Relaxed crystal structures

Ca2Ru3Ir2B4 (Fmmm), relaxed in r2SCAN:
{"group": "Fmmm", "cell": {"a": 5.542, "b": 9.741, "c": 11.256}, "sites": [["Ca", "8i", 0, 0, 0.3579], ["Ru", "4a", 0, 0, 0], ["Ru", "8f", 0.25, 0.25, 0.25], ["Ir", "8e", 0.25, 0.25, 0], ["B", "16m", 0, 0.1653, 0.132]]}

CaFeIrSi2 (I-4m2), relaxed in r2SCAN:
{"group": "I-4m2", "cell": {"a": 4.008, "c": 10.112}, "sites": [["Ca", "2a", 0, 0, 0], ["Fe", "2c", 0, 0.5, 0.25], ["Ir", "2d", 0, 0.5, 0.75], ["Si", "4e", 0, 0, 0.375]]}

TiFeIrSi (F-43m), relaxed in r2SCAN:
{"group": "F-43m", "cell": {"a": 5.919}, "sites": [["Si", "4a", 0, 0, 0], ["Ti", "4b", 0.5, 0.5, 0.5], ["Fe", "4c", 0.25, 0.25, 0.25], ["Ir", "4d", 0.75, 0.75, 0.75]]}

Ti2Fe3IrSi2 (Pn-3m), relaxed in r2SCAN:
{"group": "Pn-3m", "origin": 2, "cell": {"a": 5.801}, "sites": [["Ir", "2a", 0.25, 0.25, 0.25], ["Si", "4b", 0, 0, 0], ["Ti", "4c", 0.5, 0.5, 0.5], ["Fe", "6d", 0.25, 0.75, 0.75]]}

Ti2Fe3IrSi2 (I-42d), relaxed in r2SCAN:
{"group": "I-42d", "cell": {"a": 5.7, "c": 11.883}, "sites": [["Ir", "4a", 0, 0, 0], ["Fe", "4b", 0, 0, 0.5], ["Fe", "8c", 0, 0, 0.2446], ["Si", "8d", 0.2604, 0.25, 0.125], ["Ti", "8d", 0.7336, 0.25, 0.125]]}

Ca2Fe3IrGe4 (P1), relaxed in r2SCAN:
{"group": "P1", "cell": {"a": 5.649, "b": 5.656, "c": 6.085, "alpha": 62.99, "beta": 89.27, "gamma": 89.85}, "sites": [["Ca", "1a", 0, 0, 0], ["Ca", "1a", 0.4946, 0.4975, 0.0046], ["Fe", "1a", 0.2629, 0.4982, 0.504], ["Fe", "1a", 0.7303, 0.519, 0.5025], ["Fe", "1a", 0.7502, 0.9789, 0.5036], ["Ir", "1a", 0.2453, 0, 0.5029], ["Ge", "1a", 0.0008, 0.6083, 0.7678], ["Ge", "1a", 0.4928, 0.8875, 0.2302], ["Ge", "1a", 0.5054, 0.1175, 0.7607], ["Ge", "1a", 0.9899, 0.3815, 0.2535]]}

Ca2Fe3IrSi4 (P1), relaxed in r2SCAN:
{"group": "P1", "cell": {"a": 5.579, "b": 5.583, "c": 5.834, "alpha": 62.02, "beta": 89.42, "gamma": 89.99}, "sites": [["Ca", "1a", 0, 0, 0], ["Ca", "1a", 0.4989, 0.5022, 0.9952], ["Fe", "1a", 0.2359, 0.0178, 0.4988], ["Fe", "1a", 0.2495, 0.4855, 0.4981], ["Fe", "1a", 0.7612, 0.0009, 0.4998], ["Ir", "1a", 0.747, 0.5025, 0.4965], ["Si", "1a", 0.004, 0.6219, 0.751], ["Si", "1a", 0.4949, 0.8816, 0.2502], ["Si", "1a", 0.5035, 0.1157, 0.7574], ["Si", "1a", 0.9949, 0.3848, 0.2323]]}

Ba2Fe3IrAs4 (C222), relaxed in PBEsol:
{"group": "C222", "cell": {"a": 5.578, "b": 12.458, "c": 5.576}, "sites": [["Ir", "2a", 0, 0, 0], ["Fe", "2b", 0, 0.5, 0], ["Fe", "2c", 0.5, 0, 0.5], ["Fe", "2d", 0, 0, 0.5], ["Ba", "4k", 0.25, 0.25, 0.7568], ["As", "8l", 0.2605, 0.0995, 0.2614]]}

Ba2Fe3IrAs4 (C222), relaxed in r2SCAN:
{"group": "C222", "cell": {"a": 5.686, "b": 13.224, "c": 5.623}, "sites": [["Ir", "2a", 0, 0, 0], ["Fe", "2b", 0, 0.5, 0], ["Fe", "2c", 0.5, 0, 0.5], ["Fe", "2d", 0, 0, 0.5], ["Ba", "4k", 0.25, 0.25, 0.7583], ["As", "8l", 0.2533, 0.1058, 0.2581]]}

Ba2Fe3IrAs4 (P2), relaxed in r2SCAN:
{"group": "P2", "cell": {"a": 5.704, "b": 5.66, "c": 7.154, "beta": 113.17}, "sites": [["Ba", "1a", 0, 0, 0], ["Ba", "1c", 0.5, 0.5163, 0], ["Fe", "1b", 0, 0.2383, 0.5], ["Fe", "1b", 0, 0.78, 0.5], ["Fe", "1d", 0.5, 0.263, 0.5], ["Ir", "1d", 0.5, 0.7537, 0.5], ["As", "2e", 0.1355, 0.5016, 0.2939], ["As", "2e", 0.3641, 0.0163, 0.7153]]}

Na3Fe2IrAs3 (Pmmn), relaxed in r2SCAN:
{"group": "Pmmn", "origin": 2, "cell": {"a": 11.78, "b": 3.98, "c": 7.144}, "sites": [["Ir", "2b", 0.25, 0.75, 0.0071], ["Fe", "4f", 0.0868, 0.25, 0.0074], ["As", "2a", 0.25, 0.25, 0.2137], ["As", "4f", 0.5814, 0.25, 0.2075], ["Na", "2a", 0.25, 0.25, 0.6568], ["Na", "4f", 0.5821, 0.25, 0.645]]}

Li3Fe2IrAs3 (Pmmn), relaxed in r2SCAN:
{"group": "Pmmn", "origin": 2, "cell": {"a": 11.402, "b": 3.865, "c": 6.389}, "sites": [["Ir", "2b", 0.25, 0.75, 0.0064], ["Fe", "4f", 0.0845, 0.25, 0.0074], ["As", "2a", 0.25, 0.25, 0.247], ["As", "4f", 0.5808, 0.25, 0.2432], ["Li", "2a", 0.25, 0.25, 0.6696], ["Li", "4f", 0.5818, 0.25, 0.6579]]}

Ba2Fe3IrAs4 (P4/nmm), relaxed in r2SCAN:
{"group": "P4/nmm", "origin": 2, "cell": {"a": 4.049, "c": 26.262}, "sites": [["Ir", "2a", 0.75, 0.25, 0], ["Fe", "2b", 0.75, 0.25, 0.5], ["Fe", "4f", 0.75, 0.25, 0.2496], ["As", "2c", 0.25, 0.25, 0.0528], ["As", "2c", 0.25, 0.25, 0.197], ["As", "2c", 0.25, 0.25, 0.5524], ["As", "2c", 0.25, 0.25, 0.6983], ["Ba", "2c", 0.25, 0.25, 0.3753], ["Ba", "2c", 0.25, 0.25, 0.8739]]}

Ba2Fe3IrAs4 (P4/nmm), relaxed in r2SCAN:
{"group": "P4/nmm", "origin": 2, "cell": {"a": 4.291, "c": 23.243}, "sites": [["As", "2a", 0.75, 0.25, 0], ["Fe", "2b", 0.75, 0.25, 0.5], ["Fe", "4f", 0.75, 0.25, 0.2331], ["Ir", "2c", 0.25, 0.25, 0.0497], ["As", "2c", 0.25, 0.25, 0.1745], ["As", "2c", 0.25, 0.25, 0.5538], ["As", "2c", 0.25, 0.25, 0.7137], ["Ba", "2c", 0.25, 0.25, 0.3675], ["Ba", "2c", 0.25, 0.25, 0.8867]]}

Ba2Fe3IrAs4 (Ibam), relaxed in r2SCAN:
{"group": "Ibam", "cell": {"a": 11.169, "b": 13.218, "c": 5.759}, "sites": [["Ir", "4a", 0, 0, 0.25], ["Fe", "4b", 0.5, 0, 0.25], ["Fe", "8f", 0.2581, 0, 0.25], ["As", "8j", 0.1339, 0.1009, 0], ["As", "8j", 0.3772, 0.8918, 0], ["Ba", "8j", 0.3782, 0.2551, 0]]}
